Relaxed structures from a DFT study of an interstitial O2 molecule in amorphous In-Ga oxide (In:Ga = 1:1)

They can include metastable forms and reference structures, such as a clean host or a free molecule. Learned potentials proposed many of the starting structures, and made any amorphous part.

A periodic cell (Ga36In36O110, net moment 2 μB), relaxed in r2SCAN:
182
Lattice="13.1634 0 0 0 13.1634 0 0 0 13.1634" pbc="T T T"
O 5.659 9.366 0.006
In 8.681 6.836 0.096
O 11.775 10.682 0.346
O 11.709 3.163 0.421
In 0.705 10.113 0.469
Ga 8.524 12.21 0.509
Ga 2.09 0.44 0.61
O 7.443 5.258 0.605
O 2.616 9.172 0.633
O 6.672 12.594 0.765
O 10.266 5.547 0.89
O 10.328 8.167 0.894
O 10.162 0.093 1.061
O 1.462 12.006 1.109
O 3.839 0.772 1.201
O 1.08 1.859 1.245
O 6.116 2.655 1.28
O 9.258 2.825 1.411
Ga 5.492 5.37 1.501
In 2.742 7.319 1.676
Ga 5.922 8.61 1.682
In 4.838 12.027 1.696
Ga 4.374 2.435 1.812
O 4.826 7.127 1.757
O 3.889 4.244 1.855
O 7.592 7.77 1.881
O 9.069 11.125 1.899
Ga 10.753 3.839 1.972
Ga 11.089 6.779 2.143
In 11.219 11.572 2.243
Ga 9.716 1.098 2.546
In 9.058 9.222 2.5
O 1.741 5.75 2.617
O 0.32 10.169 2.628
O 5.556 10.178 2.589
In 7.595 3.319 2.749
O 7.95 1.198 2.91
O 11.792 5.131 2.86
O 12.755 12.755 2.919
O 6.541 5.196 3.045
Ga 1.232 11.839 3.012
In 0.104 1.604 3.085
O 11.142 2.266 3.116
O 3.174 11.524 3.1
Ga 2.622 4.174 3.226
O 12.592 7.5 3.265
Ga 8.003 6.318 3.444
O 9.729 7.356 3.392
O 2.465 8.368 3.54
O 3.847 2.296 3.569
Ga 0.206 5.722 3.588
O 0.945 3.479 3.737
O 9.123 4.745 3.71
O 10.668 10.089 3.825
O 5.493 12.657 3.843
Ga 0.665 8.904 3.928
O 10.21 12.959 3.93
O 7.684 9.566 4.127
Ga 3.249 9.98 4.091
O 1.698 0.252 4.245
Ga 6.277 10.853 4.257
In 3.727 0.357 4.602
O 6.566 2.8 4.601
In 7.143 0.686 4.716
O 3.533 4.625 4.76
Ga 4.828 3.317 5.047
In 10.979 8.284 4.964
O 1.619 10.368 4.978
O 7.513 7.058 5.137
In 10.805 1.444 5.186
O 12.801 1.527 5.235
O 4.757 9.981 5.17
In 9.569 11.394 5.203
O 7.539 11.848 5.295
Ga 9.92 4.944 5.427
O 0.74 5.594 5.392
O 8.898 1.79 5.699
O 12.949 8.571 5.686
Ga 8.006 8.752 5.731
In 0.294 3.486 5.819
O 11.153 3.602 5.943
O 10.993 6.412 5.906
Ga 1.041 0.42 6.041
O 4.453 1.775 6.013
O 4.756 6.934 6.178
In 2.933 5.828 6.302
O 9.633 9.42 6.285
Ga 6.702 5.997 6.439
O 5.659 4.422 6.509
O 8.392 4.939 6.486
Ga 4.958 8.685 6.487
O 13.044 12.293 6.592
In 7.401 3.133 6.745
In 0.45 10.301 6.728
O 6.961 0.989 6.84
O 2.848 12.849 6.775
O 1.454 2.074 6.895
O 10.116 12.788 6.88
In 12.852 6.587 6.999
O 6.727 9.1 6.987
Ga 8.857 0.874 7.487
O 1.712 6.958 7.599
In 3.347 1.708 7.716
O 3.101 4.305 7.815
O 13.053 4.413 7.799
O 4.113 9.333 7.974
O 5.55 11.604 8.036
In 11.155 3.452 8.101
In 3.356 11.306 8.123
O 9.212 2.607 8.194
O 11.992 10.313 8.226
In 11.787 12.549 8.246
Ga 6.246 0.1 8.257
O 6.559 6.366 8.266
Ga 6.668 10.21 8.488
O 1.533 10.287 8.489
In 5 4.96 8.618
O 11.742 1.527 8.674
O 12.268 7.48 8.796
O 6.731 3.459 8.852
O 5.017 1.22 8.96
O 9.43 7.821 8.995
In 10.148 9.786 9.003
O 7.899 0.373 9.062
In 1.341 3.673 9.136
O 8.279 10.618 9.179
O 10.382 4.981 9.304
Ga 2.109 6.737 9.369
O 3.968 6.797 9.467
O 2.419 1.96 9.561
Ga 10.802 6.746 9.608
Ga 4.406 8.563 9.64
O 0.196 12.9 9.732
In 7.639 7.216 9.836
O 6.252 8.915 9.826
In 0.117 9.35 9.796
In 8.604 3.742 9.891
O 10.517 11.928 9.899
O 3.277 12.251 10.014
Ga 5.723 2.475 10.133
Ga 12.54 1.306 10.342
O 4.52 3.868 10.362
O 1.843 5.235 10.387
O 1.249 7.809 10.603
In 8.518 12.339 10.569
Ga 1.574 12.224 10.731
O 0.031 2.938 10.777
O 7.785 5.413 10.918
O 11.37 9.485 10.912
O 3.696 9.655 10.859
O 6.33 11.699 10.862
Ga 3.079 1.768 11.241
Ga 4.672 12.331 11.268
O 9.939 3.295 11.428
O 6.989 2.815 11.509
O 10.81 6.824 11.503
O 0.614 10.822 11.466
O 4.847 1.086 11.563
O 8.162 8.116 11.736
In 7.074 9.885 11.727
In 11.647 11.617 11.664
O 11.677 0.575 11.803
O 5.787 7.047 11.833
O 1.927 0.463 11.932
In 3.371 4.907 11.851
O 4.607 7.32 11.911
Ga 6.795 4.531 12.222
In 11.123 4.819 12.164
Ga 0.845 6.81 12.156
O 8.785 11.031 12.222
O 8.47 0.553 12.268
O 2.615 3.07 12.444
O 13.112 5.243 12.517
Ga 11.315 8.465 12.478
Ga 3.882 9.779 12.645
In 10.211 1.738 12.79
In 0.548 3.218 12.859
O 5.134 4.875 12.876
O 4.04 11.624 12.865
In 6.592 1.279 12.972
O 2.432 6.398 12.972
O 13.056 8.152 13.052

A periodic cell (Ga36In36O110, net moment 2 μB), relaxed in HSE06:
182
Lattice="13.1634 0 0 0 13.1634 0 0 0 13.1634" pbc="T T T"
In 8.653 6.875 0.119
O 11.685 3.173 0.409
O 11.813 10.756 0.372
In 0.697 10.11 0.485
Ga 8.502 12.222 0.512
Ga 2.076 0.454 0.606
O 7.409 5.305 0.554
O 2.599 9.157 0.603
O 6.663 12.64 0.786
O 10.239 5.568 0.889
O 10.337 8.172 0.876
O 10.134 0.12 1.058
O 1.489 12.003 1.095
O 3.817 0.787 1.221
O 1.036 1.854 1.219
O 6.123 2.647 1.299
O 9.251 2.842 1.433
Ga 5.503 5.378 1.49
In 2.75 7.321 1.672
Ga 5.921 8.626 1.672
In 4.826 12.05 1.694
Ga 4.39 2.434 1.845
O 4.832 7.135 1.757
O 3.906 4.24 1.891
O 7.598 7.807 1.862
O 9.082 11.135 1.883
Ga 10.75 3.851 1.969
Ga 11.082 6.796 2.134
In 11.211 11.609 2.243
Ga 9.717 1.118 2.545
In 9.054 9.247 2.505
O 1.751 5.769 2.648
O 0.35 10.182 2.647
O 5.564 10.21 2.551
In 7.591 3.315 2.777
O 11.813 5.151 2.813
O 12.771 12.774 2.888
O 7.968 1.224 2.955
O 6.582 5.201 3.015
Ga 1.244 11.853 2.984
In 0.109 1.612 3.083
O 11.153 2.281 3.108
O 3.172 11.522 3.107
Ga 2.627 4.2 3.246
O 12.586 7.517 3.268
O 9.725 7.375 3.377
Ga 8.026 6.315 3.462
O 2.464 8.381 3.516
O 3.874 2.284 3.596
Ga 0.199 5.753 3.589
O 0.972 3.454 3.742
O 9.139 4.753 3.732
O 10.664 10.109 3.807
Ga 0.675 8.916 3.945
O 5.483 12.665 3.86
O 10.234 12.98 3.93
O 7.641 9.536 4.095
Ga 3.241 9.982 4.098
Ga 6.274 10.856 4.229
O 1.702 0.231 4.261
In 3.724 0.363 4.607
O 6.564 2.797 4.63
In 7.14 0.681 4.73
O 3.524 4.608 4.795
In 10.978 8.297 4.953
O 1.643 10.319 5.032
Ga 4.82 3.299 5.083
O 7.528 7.045 5.148
O 4.77 9.964 5.139
In 10.805 1.488 5.16
O 12.797 1.527 5.234
In 9.595 11.414 5.203
O 7.567 11.841 5.233
Ga 9.924 4.951 5.449
O 0.718 5.578 5.386
O 8.913 1.771 5.722
O 12.93 8.585 5.686
Ga 7.995 8.76 5.703
In 0.321 3.472 5.817
O 10.996 6.424 5.893
Ga 1.027 0.405 6.038
O 4.439 1.755 6.038
O 11.157 3.607 5.95
O 4.758 6.943 6.175
O 9.624 9.422 6.22
In 2.95 5.838 6.319
Ga 6.711 5.986 6.447
O 5.665 4.418 6.523
O 8.389 4.92 6.49
Ga 4.97 8.693 6.474
O 13.048 12.276 6.618
In 0.446 10.288 6.749
O 6.974 0.975 6.845
In 7.403 3.12 6.755
O 2.845 12.818 6.802
O 1.473 2.051 6.878
O 10.11 12.75 6.902
In 12.852 6.576 6.987
O 6.734 9.112 6.973
Ga 8.874 0.862 7.492
O 1.702 6.946 7.592
In 3.336 1.618 7.731
O 3.103 4.356 7.834
O 13.065 4.375 7.793
O 4.117 9.338 7.957
O 5.563 11.598 8.046
In 11.165 3.427 8.096
In 3.358 11.286 8.138
O 9.219 2.594 8.204
Ga 6.261 0.092 8.266
O 6.56 6.368 8.264
O 11.987 10.3 8.259
In 11.777 12.527 8.259
Ga 6.69 10.21 8.481
O 1.532 10.27 8.497
In 5.004 4.971 8.623
O 11.727 1.502 8.674
O 6.739 3.448 8.847
O 12.273 7.454 8.78
O 5.032 1.211 8.968
O 9.446 7.83 9.012
O 7.917 0.34 9.056
In 1.366 3.682 9.13
In 10.164 9.789 9.093
O 8.293 10.605 9.198
O 10.373 4.966 9.258
Ga 2.115 6.731 9.363
O 3.966 6.815 9.456
O 2.447 1.981 9.557
Ga 10.808 6.72 9.576
Ga 4.416 8.571 9.619
O 0.184 12.89 9.747
In 7.652 7.22 9.821
O 6.262 8.911 9.807
In 0.128 9.344 9.808
In 8.608 3.751 9.876
O 10.524 11.915 9.941
O 3.273 12.242 10.015
Ga 5.719 2.487 10.124
Ga 12.529 1.3 10.336
O 4.542 3.894 10.368
O 1.858 5.232 10.387
O 1.232 7.786 10.595
In 8.515 12.333 10.583
Ga 1.572 12.217 10.731
O 0.05 2.916 10.757
O 7.744 5.406 10.864
O 11.388 9.481 10.938
O 3.713 9.642 10.856
O 6.324 11.693 10.863
Ga 3.074 1.757 11.243
Ga 4.673 12.332 11.268
O 9.92 3.319 11.434
O 6.966 2.823 11.512
O 10.818 6.8 11.471
O 0.616 10.818 11.467
O 4.837 1.083 11.568
O 8.145 8.107 11.726
In 7.06 9.877 11.714
In 11.681 11.635 11.682
O 11.66 0.591 11.8
O 5.736 7.061 11.795
O 1.933 0.45 11.928
In 3.35 4.882 11.865
O 4.582 7.294 11.959
Ga 6.765 4.552 12.187
In 11.097 4.828 12.191
Ga 0.843 6.797 12.158
O 8.734 11.036 12.232
O 8.458 0.563 12.262
O 2.586 3.058 12.432
O 13.094 5.23 12.486
Ga 11.318 8.402 12.451
Ga 3.875 9.787 12.639
In 10.193 1.75 12.78
In 0.519 3.211 12.833
O 5.112 4.869 12.878
O 4.059 11.623 12.867
In 6.585 1.3 12.966
O 2.41 6.368 12.992
O 13.051 8.145 13.046
O 5.65 9.349 13.148

A periodic cell (Ga36In36O110, charge -1, net moment 1 μB), relaxed in r2SCAN:
182
Lattice="13.1634 0 0 0 13.1634 0 0 0 13.1634" pbc="T T T"
In 8.703 6.8 0.031
O 11.805 10.672 0.343
O 11.729 3.147 0.41
In 0.733 10.095 0.46
Ga 8.515 12.199 0.499
Ga 2.104 0.438 0.599
O 7.367 5.334 0.557
O 2.64 9.168 0.651
O 6.679 12.624 0.743
O 10.264 5.511 0.841
O 10.356 8.141 0.866
O 10.181 0.065 1.053
O 1.508 11.988 1.087
O 3.849 0.746 1.2
O 1.091 1.851 1.223
O 6.147 2.589 1.368
O 9.265 2.792 1.392
Ga 5.526 5.311 1.486
Ga 5.929 8.536 1.634
In 2.761 7.3 1.667
In 4.856 12.006 1.675
O 4.835 7.059 1.78
Ga 4.397 2.39 1.858
Ga 10.754 3.821 1.942
O 3.897 4.185 1.922
O 7.613 7.741 1.869
O 9.073 11.111 1.884
Ga 11.096 6.757 2.092
In 11.235 11.549 2.231
Ga 9.746 1.069 2.541
In 9.064 9.199 2.462
O 5.629 10.148 2.504
O 1.742 5.736 2.611
O 0.352 10.158 2.624
In 7.622 3.274 2.789
O 11.813 5.119 2.803
O 7.994 1.163 2.94
O 12.787 12.739 2.871
O 6.578 5.151 3.042
Ga 1.269 11.823 2.986
In 0.118 1.582 3.063
O 11.159 2.249 3.102
O 3.206 11.473 3.09
Ga 2.614 4.178 3.24
O 12.597 7.493 3.24
Ga 8.023 6.297 3.408
O 9.748 7.327 3.354
O 2.474 8.331 3.535
O 3.906 2.2 3.615
Ga 0.199 5.726 3.57
O 0.967 3.43 3.724
O 9.162 4.71 3.677
O 10.681 10.064 3.789
O 5.522 12.602 3.834
Ga 0.681 8.886 3.92
O 10.259 12.926 3.922
O 7.711 9.525 4.106
Ga 3.264 9.937 4.092
O 1.727 0.194 4.234
Ga 6.308 10.805 4.212
In 3.759 0.284 4.635
O 6.59 2.757 4.633
In 7.159 0.644 4.731
O 3.516 4.551 4.798
In 10.99 8.255 4.919
O 1.651 10.322 4.99
Ga 4.833 3.25 5.064
O 7.554 7.02 5.118
O 4.796 9.92 5.129
In 10.83 1.425 5.177
O 12.826 1.489 5.215
In 9.597 11.364 5.192
O 7.568 11.805 5.269
Ga 9.94 4.902 5.402
O 0.728 5.555 5.358
O 8.929 1.756 5.698
O 12.947 8.556 5.658
Ga 8.031 8.718 5.713
In 0.343 3.446 5.806
O 11.185 3.575 5.929
O 10.995 6.383 5.867
Ga 1.062 0.37 6.021
O 4.502 1.707 6.05
O 4.788 6.909 6.127
In 2.969 5.812 6.317
O 9.664 9.388 6.252
Ga 6.734 5.963 6.422
O 5.675 4.389 6.51
O 8.415 4.896 6.453
Ga 4.984 8.652 6.492
O 13.054 12.255 6.577
In 0.464 10.264 6.721
In 7.423 3.103 6.76
O 2.871 12.786 6.777
O 7.006 0.952 6.855
O 1.492 2.014 6.861
O 10.136 12.751 6.882
In 12.839 6.545 6.963
O 6.759 9.073 6.964
Ga 8.893 0.847 7.493
O 1.677 6.942 7.531
In 3.363 1.653 7.729
O 3.111 4.257 7.797
O 13.102 4.37 7.78
O 4.209 9.317 8.005
O 5.585 11.599 8.02
In 11.201 3.422 8.091
In 3.399 11.249 8.145
O 9.247 2.588 8.178
O 6.614 6.329 8.246
O 12.005 10.299 8.226
In 11.81 12.522 8.245
Ga 6.282 0.083 8.282
O 1.559 10.244 8.468
Ga 6.674 10.178 8.47
In 5.017 4.947 8.603
O 11.763 1.492 8.664
O 12.284 7.47 8.753
O 6.781 3.473 8.87
O 5.057 1.217 8.972
O 9.45 7.802 8.988
In 10.156 9.767 9.006
O 7.931 0.391 9.09
In 1.396 3.675 9.148
O 8.303 10.639 9.111
O 3.917 6.792 9.153
O 10.464 4.95 9.293
Ga 2.079 6.747 9.307
O 2.433 1.927 9.561
Ga 10.832 6.726 9.58
Ga 4.473 8.455 9.696
O 0.236 12.889 9.717
O 6.299 8.904 9.817
In 0.137 9.352 9.787
In 8.67 3.674 9.917
In 7.675 7.153 9.867
O 10.538 11.919 9.911
O 3.318 12.222 10.02
Ga 5.76 2.483 10.136
Ga 12.571 1.296 10.332
O 4.507 3.834 10.336
O 1.882 5.262 10.374
O 1.238 7.792 10.571
In 8.524 12.306 10.567
Ga 1.613 12.232 10.729
O 0.063 2.929 10.754
O 3.642 9.561 10.825
O 6.345 11.674 10.846
O 11.394 9.482 10.904
O 8.167 5.385 11.03
O 5.943 6.374 11.103
Ga 3.125 1.811 11.241
O 10.103 3.162 11.332
Ga 4.707 12.338 11.286
O 4.793 6.944 11.416
O 7.017 2.886 11.499
O 10.887 6.81 11.47
O 0.647 10.823 11.458
O 4.885 1.09 11.578
O 8.217 8.129 11.725
In 7.06 9.84 11.714
In 11.687 11.603 11.66
O 11.759 0.548 11.817
O 1.993 0.466 11.921
In 3.437 4.976 11.852
Ga 6.75 4.683 12.111
In 11.126 4.785 12.103
Ga 0.857 6.792 12.13
O 8.763 11.009 12.221
O 8.493 0.552 12.256
O 2.615 3.12 12.406
O 13.112 5.235 12.498
Ga 11.343 8.435 12.451
Ga 3.886 9.691 12.595
In 10.264 1.694 12.787
In 0.568 3.226 12.841
O 4.11 11.538 12.849
In 6.645 1.344 12.971
O 5.115 4.639 12.95
O 2.445 6.435 12.957
O 13.082 8.145 13.032
O 5.631 9.14 13.066

A periodic cell (Ga36In36O110, charge -1, net moment 1 μB), relaxed in HSE06:
182
Lattice="13.1634 0 0 0 13.1634 0 0 0 13.1634" pbc="T T T"
In 8.671 6.837 0.064
O 11.714 3.156 0.396
O 11.841 10.742 0.37
O 7.345 5.364 0.517
In 0.724 10.093 0.473
Ga 8.495 12.211 0.502
Ga 2.095 0.447 0.596
O 2.621 9.15 0.614
O 10.24 5.531 0.841
O 10.364 8.143 0.85
O 6.672 12.661 0.764
O 10.157 0.091 1.049
O 1.526 11.986 1.077
O 3.83 0.759 1.219
O 1.055 1.846 1.196
O 6.156 2.582 1.376
O 9.265 2.808 1.413
Ga 5.533 5.324 1.474
Ga 5.929 8.555 1.625
In 2.767 7.303 1.66
In 4.846 12.021 1.672
O 4.839 7.072 1.772
Ga 4.413 2.392 1.883
Ga 10.759 3.83 1.935
O 7.619 7.774 1.854
O 9.086 11.12 1.868
O 3.913 4.184 1.951
Ga 11.086 6.772 2.087
In 11.228 11.587 2.234
Ga 9.746 1.093 2.534
In 9.06 9.224 2.472
O 5.629 10.173 2.481
O 1.748 5.755 2.636
O 0.38 10.168 2.639
In 7.618 3.278 2.807
O 11.828 5.137 2.763
O 12.804 12.754 2.853
O 8.011 1.193 2.978
O 6.61 5.16 3.012
Ga 1.281 11.832 2.965
In 0.125 1.587 3.057
O 11.174 2.263 3.091
O 3.205 11.468 3.09
O 12.59 7.509 3.24
Ga 2.62 4.204 3.256
O 9.744 7.348 3.343
Ga 8.04 6.298 3.429
O 2.474 8.344 3.511
O 3.939 2.191 3.637
Ga 0.19 5.756 3.567
O 1.002 3.4 3.729
O 9.168 4.723 3.7
O 10.678 10.086 3.775
Ga 0.691 8.897 3.934
O 5.511 12.609 3.854
O 10.278 12.949 3.919
O 7.669 9.498 4.08
Ga 3.261 9.938 4.096
Ga 6.303 10.809 4.192
O 1.737 0.171 4.254
In 3.76 0.296 4.643
In 7.159 0.641 4.738
O 6.591 2.758 4.657
O 3.511 4.543 4.823
In 10.989 8.27 4.911
O 1.673 10.28 5.034
In 10.832 1.473 5.144
Ga 4.829 3.24 5.093
O 7.57 7.01 5.135
O 4.804 9.909 5.109
O 12.823 1.491 5.213
In 9.621 11.386 5.193
O 7.596 11.802 5.21
O 0.695 5.535 5.347
Ga 9.942 4.913 5.421
O 8.945 1.731 5.718
O 12.932 8.571 5.654
Ga 8.021 8.728 5.692
In 0.373 3.433 5.802
O 11.185 3.581 5.93
O 10.997 6.397 5.856
Ga 1.048 0.357 6.02
O 4.485 1.698 6.072
O 4.794 6.92 6.128
O 9.654 9.392 6.194
In 2.996 5.822 6.333
Ga 6.75 5.953 6.438
O 5.682 4.39 6.521
O 8.414 4.877 6.462
Ga 4.995 8.662 6.485
O 13.061 12.239 6.603
In 0.461 10.251 6.738
O 1.509 1.99 6.848
In 7.426 3.088 6.767
O 2.875 12.761 6.805
O 7.014 0.939 6.854
O 10.128 12.706 6.906
In 12.837 6.528 6.951
O 6.765 9.086 6.958
Ga 8.907 0.83 7.493
O 1.667 6.919 7.519
In 3.354 1.571 7.743
O 3.112 4.298 7.809
O 13.111 4.329 7.772
O 4.209 9.32 7.992
O 5.596 11.591 8.035
In 11.207 3.394 8.078
O 9.254 2.568 8.185
In 3.398 11.23 8.161
Ga 6.293 0.076 8.284
O 6.615 6.325 8.255
O 11.998 10.283 8.257
In 11.8 12.498 8.257
O 1.555 10.228 8.473
Ga 6.691 10.176 8.474
In 5.016 4.955 8.6
O 11.749 1.467 8.663
O 12.281 7.437 8.734
O 6.791 3.456 8.857
O 5.071 1.206 8.98
O 9.453 7.807 9.011
O 7.947 0.35 9.077
In 1.415 3.681 9.143
O 3.918 6.806 9.139
In 10.168 9.762 9.088
O 8.312 10.614 9.146
O 10.448 4.932 9.237
Ga 2.086 6.735 9.295
Ga 10.826 6.697 9.546
O 2.465 1.952 9.559
Ga 4.471 8.46 9.682
O 0.229 12.882 9.724
O 6.297 8.899 9.809
In 0.144 9.346 9.798
In 8.675 3.683 9.894
In 7.671 7.154 9.869
O 10.543 11.901 9.948
O 3.311 12.214 10.021
Ga 5.759 2.494 10.123
Ga 12.561 1.287 10.324
O 4.543 3.871 10.338
O 1.899 5.257 10.37
O 1.224 7.77 10.556
In 8.521 12.3 10.578
O 0.081 2.906 10.736
Ga 1.608 12.226 10.73
O 3.651 9.562 10.82
O 11.409 9.473 10.928
O 6.338 11.668 10.853
O 8.115 5.374 10.973
O 5.919 6.42 11.148
Ga 3.12 1.797 11.248
O 10.075 3.194 11.347
Ga 4.704 12.336 11.285
O 10.889 6.78 11.436
O 4.776 6.948 11.441
O 6.996 2.882 11.498
O 0.642 10.821 11.456
O 4.872 1.084 11.583
O 8.212 8.125 11.723
In 7.052 9.832 11.704
In 11.709 11.613 11.678
O 11.736 0.558 11.806
O 1.993 0.456 11.919
In 3.429 4.962 11.86
Ga 6.729 4.687 12.087
In 11.106 4.794 12.132
Ga 0.859 6.782 12.125
O 8.72 11.016 12.231
O 8.482 0.559 12.254
O 2.597 3.116 12.39
Ga 11.342 8.37 12.423
O 13.102 5.223 12.469
Ga 3.884 9.696 12.589
In 10.248 1.704 12.774
In 0.551 3.221 12.814
O 4.119 11.538 12.851
In 6.634 1.357 12.964
O 5.104 4.637 12.952
O 2.427 6.405 12.974
O 13.078 8.14 13.018
O 5.629 9.152 13.059

A periodic cell (Ga36In36O110, charge -2), relaxed in r2SCAN:
182
Lattice="13.1634 0 0 0 13.1634 0 0 0 13.1634" pbc="T T T"
In 8.681 6.825 0.033
O 11.78 10.717 0.334
O 11.686 3.19 0.416
O 7.286 5.425 0.548
In 0.718 10.153 0.455
Ga 8.472 12.224 0.511
Ga 2.099 0.501 0.587
O 2.615 9.223 0.687
O 10.221 5.544 0.829
O 6.647 12.664 0.782
O 10.329 8.183 0.863
O 10.144 0.095 1.072
O 1.483 12.052 1.085
O 3.829 0.787 1.237
O 1.044 1.877 1.222
O 6.119 2.62 1.424
O 9.219 2.82 1.399
Ga 5.499 5.348 1.498
In 2.725 7.35 1.69
Ga 5.893 8.565 1.669
In 4.82 12.028 1.694
O 4.797 7.091 1.816
Ga 4.37 2.425 1.919
Ga 10.707 3.857 1.943
O 7.581 7.78 1.905
O 9.049 11.143 1.895
O 3.884 4.223 2.004
Ga 11.066 6.797 2.074
In 11.211 11.575 2.233
In 9.027 9.236 2.481
Ga 9.715 1.097 2.56
O 1.709 5.786 2.643
O 0.316 10.204 2.617
O 5.595 10.174 2.554
In 7.593 3.309 2.83
O 11.784 5.16 2.767
O 12.753 12.77 2.88
O 7.969 1.202 2.98
Ga 1.245 11.866 2.984
In 0.09 1.61 3.069
O 11.122 2.286 3.111
O 6.561 5.189 3.056
O 3.175 11.497 3.097
O 12.557 7.54 3.226
Ga 2.576 4.245 3.294
O 9.729 7.36 3.346
Ga 8.002 6.339 3.409
Ga 0.144 5.773 3.569
O 2.436 8.378 3.551
O 3.892 2.209 3.673
O 0.949 3.441 3.72
O 9.147 4.739 3.669
O 10.649 10.099 3.8
Ga 0.642 8.932 3.917
O 5.485 12.63 3.87
O 10.231 12.957 3.941
O 7.699 9.579 4.145
Ga 3.232 9.973 4.119
O 1.698 0.217 4.244
Ga 6.271 10.839 4.257
In 3.726 0.295 4.696
O 6.553 2.795 4.671
In 7.116 0.684 4.763
O 3.434 4.551 4.893
In 10.954 8.284 4.921
O 1.603 10.37 4.988
Ga 4.785 3.263 5.112
O 7.565 7.048 5.124
In 10.795 1.466 5.19
O 12.79 1.517 5.223
O 4.75 9.967 5.18
In 9.556 11.396 5.206
O 0.585 5.55 5.342
O 7.534 11.851 5.302
Ga 9.895 4.926 5.41
O 12.907 8.592 5.649
O 8.898 1.785 5.73
Ga 8.014 8.742 5.743
In 0.323 3.473 5.806
O 11.14 3.607 5.949
O 10.918 6.424 5.885
Ga 1.039 0.394 6.033
O 4.825 6.966 6.042
O 4.493 1.713 6.102
O 9.648 9.426 6.274
O 8.362 4.905 6.436
Ga 6.68 5.997 6.407
O 5.615 4.424 6.55
In 3.107 5.816 6.483
Ga 4.966 8.685 6.542
O 13.016 12.295 6.599
In 0.412 10.3 6.717
O 1.486 2.04 6.832
In 7.365 3.141 6.799
O 2.838 12.789 6.793
O 6.975 0.995 6.889
O 10.089 12.777 6.911
In 12.785 6.547 6.952
O 6.744 9.107 6.981
Ga 8.857 0.885 7.52
O 1.618 6.894 7.497
In 3.336 1.73 7.771
O 13.075 4.373 7.799
O 3.153 4.187 7.887
O 5.559 11.613 8.013
In 11.162 3.456 8.108
O 4.272 9.326 8.101
O 9.194 2.633 8.21
O 6.628 6.354 8.212
O 11.964 10.341 8.239
In 3.383 11.231 8.168
Ga 6.247 0.088 8.292
In 11.765 12.556 8.263
O 1.538 10.216 8.435
Ga 6.582 10.158 8.524
O 11.719 1.524 8.68
O 12.246 7.506 8.731
In 5.048 4.963 8.782
O 6.722 3.502 8.939
O 3.851 6.792 8.877
O 5.022 1.202 9.005
O 9.404 7.828 9.02
In 10.101 9.796 9
O 7.888 0.425 9.121
O 8.235 10.646 9.135
In 1.362 3.698 9.182
O 10.455 4.982 9.33
Ga 2.039 6.775 9.279
O 2.308 1.884 9.57
Ga 10.804 6.77 9.585
Ga 4.48 8.272 9.825
In 0.116 9.398 9.788
O 0.173 12.911 9.763
In 7.628 7.118 9.899
O 6.278 8.864 9.867
O 10.484 11.954 9.924
In 8.639 3.687 9.972
O 3.294 12.189 10.044
Ga 5.756 2.429 10.195
Ga 12.53 1.347 10.35
O 4.334 3.601 10.421
O 1.886 5.304 10.37
O 1.194 7.809 10.549
In 8.466 12.31 10.583
O 5.825 6.023 10.745
O 0.007 2.985 10.773
O 6.29 11.674 10.85
Ga 1.603 12.333 10.758
O 3.613 9.466 10.856
O 11.376 9.53 10.9
O 8.245 5.409 11.107
Ga 3.159 2.003 11.209
O 10.113 3.15 11.321
O 4.736 6.846 11.305
Ga 4.671 12.383 11.312
O 7.001 2.947 11.534
O 10.884 6.864 11.472
O 0.648 10.882 11.463
O 4.897 1.11 11.618
In 11.687 11.649 11.643
O 8.146 8.128 11.741
In 7.009 9.843 11.727
O 11.737 0.586 11.841
O 2.053 0.563 11.916
In 3.433 5.079 11.874
Ga 6.683 4.782 12.085
In 11.082 4.82 12.077
Ga 0.818 6.836 12.129
O 8.702 11.023 12.243
O 8.453 0.575 12.274
O 2.555 3.224 12.441
O 13.062 5.286 12.494
Ga 11.322 8.488 12.452
Ga 3.859 9.703 12.608
In 10.233 1.718 12.808
In 0.529 3.282 12.863
O 4.077 11.558 12.863
In 6.623 1.398 13.018
O 5.074 4.628 12.988
O 2.388 6.494 12.991
O 13.063 8.206 13.024
O 5.606 9.202 13.122
